Relaxed crystal structures

Rb2ScF5 (P4/mmm), relaxed in r2SCAN+rVV10:
{"group": "P4/mmm", "cell": {"a": 6.23, "c": 4.051}, "sites": [["Rb", "2e", 0, 0.5, 0.5], ["Sc", "1a", 0, 0, 0], ["F", "1b", 0, 0, 0.5], ["F", "4j", 0.2255, 0.2255, 0]]}

RbTaO2F2 (P4/mmm), relaxed in r2SCAN+rVV10:
{"group": "P4/mmm", "cell": {"a": 3.876, "c": 6.464}, "sites": [["Rb", "1d", 0.5, 0.5, 0.5], ["Ta", "1a", 0, 0, 0], ["O", "2f", 0, 0.5, 0], ["F", "2g", 0, 0, 0.3058]]}

Rb2AlF5 (P4/mmm), relaxed in r2SCAN+rVV10:
{"group": "P4/mmm", "cell": {"a": 6.128, "c": 3.741}, "sites": [["Rb", "2e", 0, 0.5, 0.5], ["Al", "1a", 0, 0, 0], ["F", "1b", 0, 0, 0.5], ["F", "4j", 0.2063, 0.2063, 0]]}

Rb2TaNF4 (P4mm), relaxed in r2SCAN+rVV10:
{"group": "P4mm", "cell": {"a": 6.184, "c": 4.051}, "sites": [["Rb", "2c", 0.5, 0, 0.5], ["Ta", "1a", 0, 0, 0.0307], ["N", "1a", 0, 0, 0.4794], ["F", "4d", 0.2272, 0.2272, -0.0182]]}

RbTaOF4 (C2/m), relaxed in r2SCAN+rVV10:
{"group": "C2/m", "cell": {"a": 9.242, "b": 3.872, "c": 6.522, "beta": 113.14}, "sites": [["Rb", "2d", 0, 0.5, 0.5], ["Ta", "2a", 0, 0, 0], ["O", "2b", 0, 0.5, 0], ["F", "4i", 0.1648, 0, 0.2966], ["F", "4i", 0.1425, 0, 0.8496]]}

RbTaOF4 (C2), relaxed in r2SCAN+rVV10:
{"group": "C2", "cell": {"a": 9.229, "b": 3.895, "c": 6.507, "beta": 113.11}, "sites": [["Rb", "2b", 0, 0.5, 0.5], ["Ta", "2a", 0, 0.0211, 0], ["O", "2a", 0, 0.4982, 0], ["F", "4c", 0.1647, 0.9916, 0.2965], ["F", "4c", 0.1425, 0.9911, 0.8496]]}

RbTaOF4 (Immm), relaxed in r2SCAN+rVV10:
{"group": "Immm", "cell": {"a": 7.818, "b": 9.283, "c": 3.868}, "sites": [["Rb", "2a", 0, 0, 0], ["Ta", "2d", 0.5, 0, 0.5], ["O", "2b", 0, 0.5, 0.5], ["F", "4f", 0.2482, 0.5, 0], ["F", "4g", 0, 0.293, 0]]}

RbRuOF4 (C2/m), relaxed in r2SCAN+rVV10:
{"group": "C2/m", "cell": {"a": 9.147, "b": 3.699, "c": 6.497, "beta": 113.06}, "sites": [["Rb", "2d", 0, 0.5, 0.5], ["Ru", "2a", 0, 0, 0], ["O", "2b", 0, 0.5, 0], ["F", "4i", 0.1615, 0, 0.2951], ["F", "4i", 0.1443, 0, 0.8558]]}

RbOsOF4 (C2/m), relaxed in r2SCAN+rVV10:
{"group": "C2/m", "cell": {"a": 9.139, "b": 3.721, "c": 6.533, "beta": 112.97}, "sites": [["Rb", "2d", 0, 0.5, 0.5], ["Os", "2a", 0, 0, 0], ["O", "2b", 0, 0.5, 0], ["F", "4i", 0.1616, 0, 0.2969], ["F", "4i", 0.1448, 0, 0.8528]]}

RbRhOF4 (C2/m), relaxed in r2SCAN+rVV10:
{"group": "C2/m", "cell": {"a": 9.006, "b": 3.632, "c": 6.605, "beta": 112.89}, "sites": [["Rb", "2d", 0, 0.5, 0.5], ["Rh", "2a", 0, 0, 0], ["O", "2b", 0, 0.5, 0], ["F", "4i", 0.1606, 0, 0.2951], ["F", "4i", 0.1471, 0, 0.8549]]}

RbSc2F7 (Cmmm), relaxed in r2SCAN+rVV10:
{"group": "Cmmm", "cell": {"a": 6.499, "b": 10.704, "c": 4.06}, "sites": [["Rb", "2c", 0.5, 0, 0.5], ["Sc", "4i", 0, 0.1923, 0], ["F", "2a", 0, 0, 0], ["F", "4j", 0, 0.2005, 0.5], ["F", "8p", 0.3103, 0.1464, 0]]}

RbRuOF4 (P21/m), relaxed in r2SCAN+rVV10:
{"group": "P2_1/m", "cell": {"a": 5.228, "b": 7.238, "c": 5.574, "beta": 90.42}, "sites": [["Rb", "2e", 0.4072, 0.25, 0.4834], ["Ru", "2a", 0, 0, 0], ["O", "2e", 0.0859, 0.25, 0.9759], ["F", "4f", 0.1642, 0.5501, 0.705], ["F", "4f", 0.3071, 0.5464, 0.1711]]}

RbRuOF4 (P21/m), relaxed in r2SCAN+rVV10:
{"group": "P2_1/m", "cell": {"a": 8.655, "b": 5.495, "c": 5.106, "beta": 121.43}, "sites": [["Rb", "2e", 0.3505, 0.75, 0.5925], ["Ru", "2e", 0.1401, 0.25, -0.0008], ["O", "2a", 0, 0, 0], ["F", "4f", 0.3077, 0.0148, 0.016], ["F", "2e", 0.2954, 0.25, 0.4376], ["F", "2e", 0.0193, 0.25, 0.5695]]}
